Relaxed structures from a DFT study of the reaction Si-O + H2 → Si-H + H-O of one molecule with one Si-O bond in amorphous SiOCN with 11% H (modelled as Si40O40N18C10H14)

They can include metastable forms, forms that only their symmetry keeps from distorting, and reference structures, such as a clean host or a free molecule. Many lattices were held, and may come from another functional. Learned potentials proposed many of the starting structures, and made any amorphous part.

A cell of the film with the gas or its products, at a minimum along the reaction's path (10 C, 16 H, 18 N, 40 O and 40 Si atoms), relaxed in r2SCAN+rVV10:
124
Lattice="11.2097 -0.1051 0.1623 -0.1026 11.5566 -0.0833 0.1609 -0.0828 11.475" pbc="T T T"
Si 5.114 7.022 0.174
Si 4.412 4.298 0.322
Si 4.557 0.317 0.407
O 10.298 9.036 0.407
Si 3.398 9.214 0.39
Si 0.534 9.867 0.389
O 11.172 1.193 0.481
N 1.785 8.714 0.545
Si 8.228 7.219 0.609
Si 7.93 0.232 0.797
C 6.678 6.195 0.778
H 0.123 3.814 1.06
O 4.391 8.133 1.098
O 3.816 10.603 1.129
O 8.714 1.64 1.191
O 4.699 1.643 1.326
H 1.603 8.095 1.335
Si 10.291 1.704 1.726
O 0.479 10.478 1.931
H 3.973 1.819 1.952
N 11.108 3.182 2.064
N 4.755 4.428 2.095
O 8.872 7.217 2.065
O 7.739 10.956 2.132
Si 6.138 5.444 2.355
N 7.602 4.688 2.884
H 3.409 2.433 3.087
Si 8.753 5.981 3.099
N 10.378 0.762 3.151
O 10.184 5.313 3.226
Si 10.834 10.746 3.423
Si 11.132 4.043 3.519
O 5.774 6.544 3.525
O 6.856 8.955 3.54
Si 4.339 3.498 3.557
Si 7.87 10.22 3.569
H 0.661 7.896 3.76
N 9.513 9.664 3.833
O 8.289 2.114 3.929
O 5.828 2.979 4.03
Si 7.377 3.448 4.06
O 1.122 5 4.054
Si 6.693 7.585 4.388
Si 9.755 1.643 4.458
C 8.409 6.911 4.587
O 10.662 2.975 4.65
O 0.524 10.982 4.668
C 0.237 7.745 4.764
Si 9.656 8.271 4.907
O 7.383 11.088 4.89
H 2.506 3.188 5.085
C 3.467 3.697 5.249
Si 0.543 5.976 5.294
H 0.802 8.423 5.421
N 7.847 4.106 5.556
N 9.74 0.65 5.846
H 4.086 2.944 5.772
Si 8.656 5.611 5.808
O 5.949 7.907 5.782
N 10.303 5.301 6.192
O 3.921 6.317 6.201
Si 11.239 -0.084 6.331
Si 8.153 0.225 6.297
O 9.137 8.714 6.401
O 1.6 5.655 6.482
Si 3.085 4.963 6.557
O 7.365 1.615 6.666
O 0.793 1.288 6.819
Si 4.913 7.373 6.892
Si 7.725 3.181 6.993
O 7.928 6.185 7.106
O 11.172 10.335 7.417
O 8.189 10.825 7.519
H 3.477 11.345 7.528
H 1.584 7.758 7.607
O 4.275 8.661 7.599
Si 10.462 4.518 7.708
Si 8.602 9.261 7.823
N 9.152 3.428 7.929
O 0.528 3.675 7.856
N 6.527 3.928 7.99
O 5.527 6.442 8.046
O 3.232 4.241 8.052
Si 0.577 2.102 8.223
Si 6.878 5.597 8.173
N 2.962 10.886 8.27
C 1.633 8.335 8.536
O 7.181 8.73 8.461
Si 3.227 9.25 8.679
Si 0.271 9.575 8.659
O 10.546 5.705 8.842
O 4.703 2.248 9.031
N 2.029 1.827 9.052
Si 3.251 3.041 9.2
C 9.8 8.676 9.152
Si 6.127 2.94 9.346
N 10.403 1.583 9.431
H 1.495 7.621 9.36
O 7.482 1.977 9.462
Si 8.999 2.652 9.487
Si 2.427 0.244 9.644
C 7.74 6.183 9.622
Si 9.531 6.723 9.578
Si 7.041 7.868 9.825
C 0.768 10.784 10.124
H 6.649 0.189 10.326
O 5.519 7.74 10.268
O 3.684 9.357 10.252
Si 10.71 0.368 10.646
O 3.534 0.537 10.798
N 8.82 3.805 10.788
N 6.004 3.865 10.786
Si 9.312 9.4 10.801
Si 7.408 4.878 10.935
C 3.069 3.496 11.023
H 9.669 4.331 10.998
N 9.147 11.088 11.002
H 2.312 4.284 11.126
O 9.695 6.517 11.221
N 7.898 8.54 11.222
H 6.412 10.342 11.254
C 6.461 -0.113 11.36
O 4.202 5.775 11.414
H 2.669 2.58 11.457

A cell of the film after the reaction (10 C, 16 H, 18 N, 40 O and 40 Si atoms), relaxed in r2SCAN+rVV10:
124
Lattice="11.2097 -0.1051 0.1623 -0.1026 11.5566 -0.0833 0.1609 -0.0828 11.475" pbc="T T T"
Si 5.123 7.048 0.188
Si 4.384 4.324 0.33
Si 4.552 0.357 0.418
O 10.323 9.017 0.399
Si 3.427 9.26 0.419
Si 0.549 9.867 0.393
O 11.158 1.189 0.482
Si 8.24 7.208 0.612
N 1.819 8.735 0.556
Si 7.943 0.196 0.794
C 6.681 6.203 0.784
H 0.11 3.8 1.059
O 4.437 8.185 1.112
O 8.699 1.619 1.192
O 4.679 1.765 1.236
O 3.818 10.657 1.166
H 1.639 8.11 1.342
Si 10.279 1.692 1.73
H 5.492 1.874 1.749
O 0.477 10.47 1.934
N 11.085 3.173 2.063
N 4.75 4.436 2.091
O 8.896 7.198 2.063
O 7.738 10.94 2.138
Si 6.128 5.447 2.357
N 7.591 4.68 2.882
H 3.398 2.42 3.045
Si 8.749 5.967 3.101
N 10.369 0.746 3.151
O 10.173 5.29 3.251
Si 10.833 10.735 3.426
Si 4.307 3.465 3.53
Si 11.133 4.022 3.522
O 5.764 6.541 3.531
O 6.852 8.948 3.544
Si 7.873 10.205 3.577
H 0.649 7.874 3.753
N 9.513 9.65 3.836
O 8.297 2.11 3.929
O 5.831 2.899 3.922
Si 7.361 3.429 4.048
O 1.125 4.979 4.051
Si 6.684 7.579 4.393
Si 9.758 1.63 4.462
C 8.397 6.901 4.585
O 10.673 2.954 4.657
O 0.522 10.972 4.67
C 0.228 7.724 4.759
Si 9.652 8.255 4.908
O 7.385 11.08 4.893
H 2.652 3.113 5.195
C 3.56 3.733 5.281
Si 0.528 5.954 5.285
H 0.799 8.398 5.415
N 7.802 4.094 5.551
H 4.269 3.084 5.828
Si 8.635 5.593 5.8
O 5.944 7.909 5.787
N 9.741 0.639 5.852
N 10.283 5.277 6.178
O 3.86 6.391 6.242
Si 11.242 -0.096 6.335
Si 8.155 0.216 6.302
O 9.138 8.701 6.402
O 1.574 5.632 6.479
Si 3.081 4.994 6.564
O 7.356 1.601 6.669
O 0.795 1.27 6.832
Si 4.909 7.402 6.912
Si 7.701 3.171 6.993
O 7.92 6.172 7.103
O 11.185 10.317 7.416
O 8.2 10.817 7.524
H 1.645 7.762 7.635
O 4.321 8.706 7.635
H 3.487 11.385 7.552
Si 10.444 4.505 7.698
O 0.508 3.662 7.846
Si 8.615 9.252 7.825
N 9.129 3.42 7.928
N 6.509 3.926 7.992
O 5.521 6.441 8.042
O 3.213 4.266 8.06
Si 0.563 2.096 8.227
Si 6.868 5.594 8.172
N 2.985 10.92 8.299
O 7.195 8.726 8.466
C 1.676 8.349 8.559
Si 3.262 9.287 8.709
Si 0.293 9.569 8.663
O 10.54 5.694 8.828
O 4.675 2.266 9.042
N 2.011 1.844 9.069
C 9.819 8.663 9.149
Si 3.225 3.07 9.209
N 10.384 1.575 9.432
Si 6.103 2.95 9.354
H 1.54 7.642 9.389
O 7.454 1.979 9.473
Si 8.977 2.646 9.488
C 7.738 6.178 9.619
Si 9.533 6.711 9.573
Si 2.427 0.271 9.666
Si 7.048 7.864 9.828
C 0.774 10.789 10.129
O 5.525 7.746 10.27
O 3.721 9.413 10.282
H 6.642 0.176 10.352
Si 10.707 0.363 10.644
O 3.517 0.587 10.836
N 8.801 3.798 10.792
N 5.98 3.888 10.787
Si 9.332 9.38 10.798
Si 7.395 4.883 10.936
C 3.037 3.547 11.02
H 9.652 4.317 11.009
N 9.154 11.066 11
H 2.292 4.349 11.107
O 9.699 6.503 11.215
N 7.914 8.53 11.223
H 6.396 10.321 11.279
C 6.456 -0.134 11.385
O 4.194 5.815 11.445
H 2.629 2.645 11.477

A cell of the film with the gas or its products, at a minimum along the reaction's path (10 C, 16 H, 18 N, 40 O and 40 Si atoms), relaxed in r2SCAN+rVV10:
124
Lattice="11.2097 -0.1051 0.1623 -0.1026 11.5566 -0.0833 0.1609 -0.0828 11.475" pbc="T T T"
Si 4.475 4.285 0.14
H 6.311 1.746 0.162
Si 5.197 6.994 0.174
C 6.201 0.665 0.348
O 0.044 1.192 0.336
O 10.327 8.981 0.436
Si 0.591 9.767 0.431
Si 3.507 9.209 0.472
H 0.501 5.98 0.608
Si 8.275 7.135 0.592
N 1.894 8.663 0.602
C 6.74 6.095 0.73
H 1.211 5.799 0.763
Si 7.968 0.256 0.935
Si 4.395 0.51 0.942
H 0.329 3.67 1.038
O 4.544 8.129 1.118
O 8.854 1.605 1.297
O 3.89 10.557 1.314
H 1.733 8.082 1.425
Si 10.44 1.607 1.775
N 0.075 3.178 1.891
N 4.896 4.179 1.883
O 8.929 7.112 2.046
O 0.553 10.342 1.982
O 4.118 1.624 2.158
O 7.83 10.864 2.185
Si 6.197 5.282 2.279
N 7.667 4.567 2.832
Si 4.546 2.95 3.092
Si 8.798 5.873 3.075
N 10.539 0.662 3.192
O 10.198 5.156 3.215
Si 0.028 4.065 3.314
O 5.841 6.405 3.437
Si 10.926 10.63 3.473
O 6.926 8.838 3.553
Si 7.95 10.095 3.603
O 6.001 2.715 3.826
O 8.462 2.009 3.935
O 1.202 4.992 3.925
H 0.811 7.882 3.865
N 9.595 9.553 3.866
Si 7.498 3.308 3.995
Si 6.728 7.441 4.356
Si 9.917 1.558 4.487
H 2.427 2.934 4.515
O 10.831 2.892 4.641
C 8.471 6.799 4.573
C 3.465 3.233 4.722
O 0.617 10.851 4.72
C 0.324 7.646 4.822
Si 9.728 8.152 4.925
O 7.47 10.971 4.915
H 3.868 2.374 5.291
Si 0.655 5.853 5.253
N 7.936 3.989 5.498
H 0.816 8.296 5.562
O 5.929 7.746 5.729
Si 8.755 5.488 5.777
N 9.849 0.557 5.866
O 4.16 5.907 6.002
Si 0.03 11.484 6.124
Si 3.238 4.564 6.169
N 10.417 5.187 6.182
Si 8.256 0.131 6.296
O 1.794 5.364 6.304
O 9.221 8.596 6.427
O 7.458 1.517 6.638
O 0.878 1.224 6.827
Si 4.897 7.119 6.807
Si 7.827 3.079 6.944
O 8 6.06 7.062
O 0.107 10.364 7.31
O 4.168 8.369 7.546
O 8.301 10.747 7.525
O 3.391 3.78 7.631
H 3.288 11.258 7.575
Si 10.561 4.42 7.716
H 1.635 7.567 7.824
Si 8.676 9.18 7.831
N 9.25 3.322 7.899
N 6.621 3.817 7.925
O 0.616 3.587 7.964
O 5.562 6.295 8.013
Si 6.941 5.494 8.127
Si 0.669 1.989 8.267
O 7.237 8.661 8.437
N 3.203 10.803 8.476
C 1.694 8.246 8.681
Si 3.33 9.121 8.747
Si 0.347 9.501 8.732
O 10.613 5.651 8.811
O 4.83 2.045 8.991
Si 3.376 2.845 8.997
N 2.129 1.651 9.062
C 9.853 8.634 9.187
Si 6.219 2.818 9.26
O 7.569 1.867 9.426
N 10.476 1.475 9.451
Si 9.077 2.551 9.461
C 7.809 6.12 9.567
Si 9.597 6.664 9.557
H 1.55 7.634 9.585
Si 2.549 0.15 9.833
Si 7.091 7.795 9.797
O 5.566 7.642 10.223
C 0.823 10.694 10.2
O 3.79 9.324 10.332
N 6.06 3.837 10.636
Si 10.736 0.275 10.688
C 3.16 3.533 10.744
H 2.463 4.38 10.742
H 6.324 0.151 10.808
N 8.87 3.713 10.753
Si 9.322 9.358 10.843
Si 7.478 4.815 10.859
H 9.723 4.194 11.038
O 3.502 0.594 11.128
N 9.114 11.053 11.061
H 2.657 2.701 11.237
O 9.741 6.447 11.198
N 7.918 8.463 11.222
O 4.238 5.781 11.455

A cell of the film after the reaction (10 C, 16 H, 18 N, 40 O and 40 Si atoms), relaxed in r2SCAN+rVV10:
124
Lattice="11.2097 -0.1051 0.1623 -0.1026 11.5566 -0.0833 0.1609 -0.0828 11.475" pbc="T T T"
H 2.273 0.812 0.076
Si 4.366 4.299 0.243
O 3.969 5.906 0.245
Si 5.088 7.06 0.244
O 0.184 1.163 0.28
O 10.34 8.985 0.33
Si 3.638 9.54 0.28
Si 0.558 9.873 0.31
H 4.102 1.846 0.481
H 6.61 2.044 0.458
N 2.014 9.001 0.477
C 6.464 0.967 0.616
Si 8.171 7.198 0.602
C 6.647 6.147 0.764
Si 8.141 0.372 1.023
O 4.534 8.366 1.018
H 0.644 3.686 1.058
O 4.147 10.852 1.132
Si 4.763 0.845 1.336
O 9.094 1.703 1.278
H 1.952 8.442 1.331
Si 10.667 1.656 1.756
N 0.35 3.195 1.901
O 0.45 10.383 1.9
N 4.87 4.127 1.987
O 8.83 7.218 2.051
O 7.949 10.942 2.232
Si 6.165 5.288 2.313
O 4.368 1.504 2.806
N 7.668 4.615 2.841
O 10.229 5.198 2.913
Si 8.817 5.921 3.022
N 10.606 0.741 3.189
Si 0.03 4.157 3.26
Si 4.544 3.044 3.373
O 5.819 6.439 3.448
Si 10.909 10.675 3.443
O 6.93 8.877 3.527
Si 7.944 10.136 3.628
O 8.36 2.025 3.886
H 0.786 7.975 3.933
N 9.585 9.611 3.897
O 1.117 5.097 3.993
Si 7.516 3.406 4.053
O 5.963 3.03 4.162
Si 6.736 7.476 4.33
Si 9.844 1.621 4.422
C 8.496 6.819 4.545
O 10.68 3.016 4.551
H 2.324 3.075 4.572
O 0.606 10.898 4.683
C 3.35 3.331 4.862
C 0.292 7.74 4.886
Si 9.697 8.209 4.946
O 7.396 10.998 4.921
Si 0.612 5.957 5.324
H 3.68 2.444 5.436
N 8.015 4.029 5.538
H 0.774 8.392 5.629
O 5.938 7.795 5.703
N 9.774 0.597 5.788
Si 8.729 5.562 5.802
O 4.117 5.975 5.948
Si 3.173 4.671 6.243
N 10.374 5.293 6.235
Si 11.151 11.397 6.226
Si 8.194 0.184 6.281
O 1.753 5.506 6.38
O 9.053 8.625 6.401
O 7.419 1.574 6.648
Si 4.86 7.184 6.744
O 0.72 1.243 6.832
Si 7.773 3.137 6.972
O 7.901 6.128 7.044
O 11.158 10.22 7.35
O 4.089 8.432 7.432
O 8.228 10.796 7.514
H 3.473 11.304 7.485
O 3.335 3.934 7.723
Si 10.473 4.507 7.751
Si 8.534 9.21 7.814
O 0.541 3.668 7.896
N 6.521 3.867 7.913
H 1.598 7.533 7.875
N 9.16 3.419 7.962
O 5.477 6.36 7.974
Si 6.846 5.547 8.112
Si 0.527 2.086 8.221
N 2.933 10.805 8.184
O 7.092 8.726 8.451
Si 3.259 9.177 8.633
Si 0.193 9.484 8.618
C 1.617 8.286 8.671
O 10.545 5.702 8.869
N 2.006 1.752 8.964
O 4.708 2.101 9.033
Si 3.266 2.925 9.028
C 9.722 8.633 9.14
Si 6.098 2.895 9.275
O 7.455 1.952 9.44
Si 2.242 0.13 9.487
N 10.378 1.602 9.489
Si 8.96 2.647 9.515
C 7.709 6.158 9.558
Si 9.484 6.699 9.573
H 1.476 7.735 9.613
Si 6.974 7.827 9.799
C 0.614 10.72 9.98
O 3.941 9.458 10.119
O 5.463 7.538 10.219
Si 10.678 0.34 10.645
N 5.914 3.93 10.643
H 2.371 4.513 10.729
C 3.029 3.632 10.768
N 8.721 3.773 10.82
Si 9.271 9.39 10.812
O 3.017 0.277 10.918
Si 7.344 4.893 10.874
H 6.4 0.498 11.082
N 9.119 11.097 11.096
H 9.565 4.205 11.197
O 9.627 6.495 11.213
N 7.834 8.522 11.206
H 2.462 2.832 11.25

A cell of the film with the gas or its products, at a minimum along the reaction's path (10 C, 16 H, 18 N, 40 O and 40 Si atoms), relaxed in r2SCAN+rVV10:
124
Lattice="11.2097 -0.1051 0.1623 -0.1026 11.5566 -0.0833 0.1609 -0.0828 11.475" pbc="T T T"
Si 4.423 4.309 0.147
H 6.237 1.775 0.166
Si 5.132 7.024 0.18
C 6.136 0.693 0.353
O 10.246 9.034 0.446
Si 0.517 9.802 0.436
O 11.194 1.129 0.502
Si 3.424 9.227 0.47
Si 8.206 7.183 0.594
N 1.808 8.68 0.604
C 6.678 6.132 0.732
Si 7.907 0.299 0.941
Si 4.331 0.531 0.944
H 0.298 3.692 1.024
O 4.466 8.154 1.119
O 8.791 1.65 1.301
O 3.812 10.578 1.308
H 1.644 8.103 1.431
Si 10.38 1.654 1.776
N 0.023 3.224 1.884
N 4.845 4.208 1.887
O 0.49 10.385 1.986
O 8.837 7.177 2.056
O 4.062 1.649 2.159
O 7.773 10.902 2.188
Si 6.141 5.317 2.283
N 7.614 4.609 2.838
Si 4.485 2.98 3.092
Si 8.741 5.924 3.072
N 10.476 0.71 3.193
O 10.157 5.229 3.162
O 5.785 6.442 3.439
Si 11.171 4.018 3.461
Si 10.865 10.678 3.477
O 6.867 8.878 3.563
Si 7.89 10.135 3.608
O 5.935 2.763 3.839
O 8.382 2.042 3.932
O 1.137 5.037 3.927
H 0.765 7.937 3.891
N 9.537 9.597 3.876
Si 7.434 3.351 4
Si 6.67 7.477 4.361
Si 9.842 1.609 4.481
H 2.351 2.978 4.488
O 10.738 2.957 4.622
C 8.418 6.837 4.578
C 3.392 3.259 4.705
O 0.552 10.909 4.727
C 0.269 7.69 4.841
Si 9.67 8.194 4.935
O 7.406 11.015 4.915
H 3.776 2.389 5.272
Si 0.6 5.892 5.262
N 7.881 4.028 5.502
H 0.751 8.335 5.591
O 5.861 7.776 5.73
Si 8.699 5.527 5.782
N 9.777 0.616 5.865
O 4.107 5.919 6.008
Si 3.18 4.577 6.162
N 10.362 5.227 6.188
Si 8.186 0.178 6.296
O 1.741 5.387 6.306
Si 11.272 -0.109 6.369
O 9.154 8.638 6.433
O 7.385 1.56 6.644
O 0.807 1.297 6.821
Si 4.831 7.144 6.807
Si 7.768 3.119 6.949
O 7.946 6.098 7.067
O 0.016 10.446 7.319
O 4.09 8.39 7.544
O 8.229 10.791 7.523
O 3.335 3.762 7.604
H 3.282 11.312 7.592
Si 10.501 4.466 7.726
H 1.534 7.649 7.789
Si 8.602 9.226 7.834
N 9.193 3.362 7.903
N 6.563 3.856 7.932
O 0.558 3.642 7.994
O 5.51 6.336 8.015
Si 6.886 5.533 8.132
Si 0.609 2.038 8.274
O 7.162 8.703 8.438
N 3.152 10.842 8.48
C 1.598 8.324 8.648
Si 3.251 9.156 8.735
Si 0.262 9.57 8.727
O 10.549 5.704 8.814
H 2.55 5.847 8.897
O 4.778 2.073 9
Si 3.322 2.868 8.998
N 2.067 1.682 9.065
C 9.778 8.688 9.191
Si 6.164 2.854 9.265
H 3.152 6.009 9.302
O 7.515 1.905 9.433
N 10.418 1.519 9.456
Si 9.02 2.594 9.466
H 1.445 7.709 9.545
C 7.748 6.164 9.572
Si 9.534 6.715 9.566
Si 2.485 0.181 9.835
Si 7.02 7.836 9.797
O 5.496 7.671 10.227
C 0.756 10.736 10.205
O 3.698 9.332 10.328
N 6.007 3.872 10.64
Si 10.674 0.319 10.694
H 6.266 0.178 10.813
C 3.112 3.538 10.762
N 8.814 3.759 10.756
H 2.384 4.356 10.796
Si 9.246 9.407 10.846
Si 7.42 4.857 10.863
H 9.666 4.242 11.041
O 3.44 0.618 11.129
N 9.047 11.103 11.063
H 2.654 2.675 11.246
O 9.68 6.5 11.208
N 7.842 8.509 11.222
O 4.18 5.804 11.465

A cell of the film after the reaction (10 C, 16 H, 18 N, 40 O and 40 Si atoms), relaxed in r2SCAN+rVV10:
124
Lattice="11.2097 -0.1051 0.1623 -0.1026 11.5566 -0.0833 0.1609 -0.0828 11.475" pbc="T T T"
H 6.242 1.754 0.186
Si 5.05 6.97 0.155
Si 4.445 4.282 0.296
C 6.174 0.669 0.373
O 0.011 1.168 0.389
H 2.6 2.569 0.521
O 10.19 9.029 0.503
Si 3.396 9.214 0.476
Si 0.469 9.791 0.483
Si 8.107 7.233 0.622
N 1.774 8.686 0.629
C 6.624 6.153 0.744
Si 7.94 0.317 0.984
Si 4.383 0.473 0.966
H 0.436 3.601 1.019
O 4.398 8.094 1.103
O 8.848 1.662 1.333
O 3.857 10.526 1.343
H 1.633 8.095 1.451
Si 10.439 1.646 1.818
N 0.148 3.179 1.898
N 4.982 4.219 1.934
O 0.477 10.395 2.03
O 8.688 7.266 2.101
O 4.166 1.609 2.168
O 7.829 10.939 2.239
Si 6.186 5.367 2.333
O 10.121 5.217 2.734
N 7.615 4.635 2.918
Si 4.55 2.973 3.056
Si 8.76 5.953 3.051
N 10.504 0.744 3.264
H 2.595 4.192 3.315
Si 11.099 4.103 3.366
O 5.843 6.507 3.477
Si 10.897 10.712 3.544
O 6.935 8.917 3.581
Si 7.944 10.174 3.657
O 5.91 2.77 3.948
O 0.902 5.256 3.887
N 9.581 9.628 3.947
O 8.347 2.036 3.977
Si 7.417 3.363 4.06
C 3.189 3.715 4.094
H 0.869 8.048 4.127
Si 6.759 7.523 4.382
Si 9.833 1.667 4.514
H 2.55 2.922 4.522
O 10.627 3.091 4.562
C 8.517 6.83 4.598
O 0.582 10.957 4.794
C 0.294 7.766 5.02
Si 9.707 8.228 5.005
O 7.454 11.043 4.964
Si 0.566 5.946 5.344
N 7.877 4.036 5.561
Si 3.297 4.85 5.641
O 3.987 6.353 5.655
Si 8.7 5.536 5.834
O 6.013 7.889 5.771
H 0.702 8.38 5.835
N 9.809 0.694 5.928
O 1.809 5.337 6.198
Si 8.216 0.216 6.346
N 10.352 5.251 6.287
Si 11.287 -0.084 6.443
O 9.097 8.645 6.472
O 7.379 1.572 6.696
O 3.977 3.821 6.673
Si 4.82 7.294 6.692
O 0.846 1.269 6.969
Si 7.731 3.133 7.007
H 4.842 3.936 7.116
O 7.879 6.118 7.072
O 4.129 8.511 7.522
O 11.197 10.314 7.515
O 8.252 10.821 7.571
H 3.241 11.393 7.652
Si 10.465 4.469 7.812
O 5.37 6.28 7.827
H 1.563 7.634 7.777
Si 8.572 9.243 7.874
N 9.131 3.397 7.984
O 0.53 3.646 8.039
N 6.468 3.861 7.951
Si 6.784 5.568 8.111
Si 0.589 2.059 8.386
O 7.117 8.739 8.465
N 3.065 10.875 8.505
C 1.615 8.291 8.651
Si 3.241 9.191 8.731
H 2.995 4.098 8.825
Si 0.247 9.53 8.758
O 10.503 5.699 8.904
O 4.64 2.157 9.172
C 9.745 8.674 9.227
N 1.955 1.694 9.321
Si 6.073 2.875 9.323
N 10.362 1.539 9.528
O 7.437 1.935 9.457
Si 8.955 2.603 9.533
H 1.496 7.649 9.537
Si 3.174 2.86 9.588
C 7.657 6.176 9.563
Si 9.458 6.717 9.601
Si 6.955 7.86 9.815
Si 2.43 0.139 9.92
O 5.424 7.614 10.196
C 0.715 10.688 10.245
O 3.676 9.341 10.334
Si 10.657 0.31 10.732
N 5.955 3.893 10.683
H 6.341 0.153 10.834
N 8.742 3.769 10.816
Si 7.367 4.88 10.885
Si 9.21 9.409 10.877
N 9.035 11.105 11.094
O 3.456 0.53 11.175
H 9.593 4.19 11.189
O 9.563 6.517 11.247
N 7.767 8.55 11.228
C 3.083 3.312 11.375
H 2.342 4.122 11.422
O 4.111 5.73 11.453

A cell of the film with the gas or its products, at a minimum along the reaction's path (10 C, 16 H, 18 N, 40 O and 40 Si atoms), relaxed in r2SCAN+rVV10:
124
Lattice="11.6475 0.0188 0.1176 0.0186 11.5256 -0.0268 0.1177 -0.0266 11.4698" pbc="T T T"
O 2.343 11.351 0.013
H 6.082 3.161 0.338
O 0.121 4.179 0.258
Si 7.402 5.013 0.436
N 4.053 5.767 0.383
Si 5.212 7.06 0.618
O 11.559 6.914 0.736
O 7.417 9.278 0.731
C 9.281 5.074 0.765
Si 8.021 7.783 0.771
O 0.05 0.756 0.88
Si 10.365 3.559 0.935
N 6.821 6.546 1.027
H 3.669 8.86 1.013
Si 8.067 10.769 0.954
N 6.513 3.661 1.125
Si 11.194 10.775 1.274
C 4.391 8.351 1.659
Si 3.369 5.112 1.837
O 1.756 5.254 1.811
N 9.596 10.472 1.836
Si 0.683 6.487 2.036
H 5.107 9.12 1.96
O 7.142 0.034 2.067
O 3.951 3.625 2.143
N 9.03 7.642 2.134
O 0.65 10.235 2.189
H 0.237 2.609 2.418
Si 9.363 5.975 2.407
Si 5.53 3.314 2.527
C 10.869 3.017 2.712
H 8.095 2.388 2.751
N 1.659 7.756 2.81
Si 9.48 9.1 2.912
O 5.57 1.777 3.073
H 10.305 2.157 3.083
O 3.818 6.065 3.069
Si 3.417 7.656 3.058
O 8.255 5.165 3.282
C 10.95 5.985 3.281
Si 6.335 0.368 3.443
H 8.275 2.611 3.435
Si 0.807 9.157 3.368
O 5.313 10.632 3.663
O 5.893 4.323 3.758
N 10.844 8.773 3.905
O 8.226 9.295 3.935
Si 11.111 4.331 4.056
Si 6.997 5.364 4.278
O 6.65 6.966 4.303
H 1.803 3.994 4.413
Si 10.645 7.23 4.648
N 3.866 8.314 4.57
O 1.556 9.935 4.565
H 8.422 0.347 4.721
N 0.935 4.293 4.848
Si 7.681 8.11 4.928
Si 4.916 9.664 4.921
C 7.377 0.535 5.01
H 7.335 1.581 5.35
O 10.031 4.422 5.314
N 9.084 7.09 5.426
O 0.157 6.905 5.611
O 7.486 4.958 5.794
Si 1.09 5.604 5.948
O 2.62 6.111 5.861
C 6.543 9.21 5.939
Si 2.214 10.155 6.009
N 3.899 10.558 6.002
Si 9.024 5.422 6.127
Si 3.337 7.539 6.059
Si 7.037 11.011 6.499
O 4.718 7.196 6.802
O 1.362 11.352 6.759
N 2.316 8.65 6.926
Si 5.929 8.152 7.305
O 5.746 0.19 7.351
H 3.61 1.983 7.414
O 0.646 5.236 7.454
Si 4.519 10.7 7.616
O 8.162 11.048 7.665
N 9.51 5.213 7.761
H 2.243 3.016 7.879
O 6.853 7.043 8.117
Si 1.781 0.546 8.224
C 2.811 2.119 8.158
H 8.892 5.699 8.415
N 5.284 9.309 8.361
Si 11.034 4.965 8.547
Si 2.285 9.095 8.588
C 3.065 10.826 8.754
O 9.49 1.415 8.892
O 0.729 9.213 8.99
O 4.677 5.731 9.084
Si 8.837 11.438 9.083
O 9.961 10.271 9.19
N 11.543 3.462 9.291
Si 6.184 6.314 9.432
C 0.412 0.563 9.552
H 7.291 4.276 9.612
O 3.167 8.201 9.642
Si 10.748 1.993 9.744
O 11.002 6.005 9.809
Si 11.444 10.355 9.795
Si 3.484 2.309 9.899
Si 4.726 8.754 9.86
O 2.21 4.935 10.037
N 7.159 5.112 10.183
O 4.413 3.559 10.269
Si 3.827 5.077 10.303
O 4.431 1.072 10.382
Si 1.108 3.792 10.427
Si 3.691 11.169 10.439
N 5.737 7.588 10.5
H 6.888 11.23 10.601
C 7.909 0.05 10.764
N 2.04 2.41 10.889
O 4.719 10.024 10.892
H 7.824 1.129 10.953
O 9.199 7.486 11.003
Si 1.278 0.897 11.164
O 10.124 2.354 11.27
Si 10.398 6.364 11.267
O 11.416 9.937 11.355
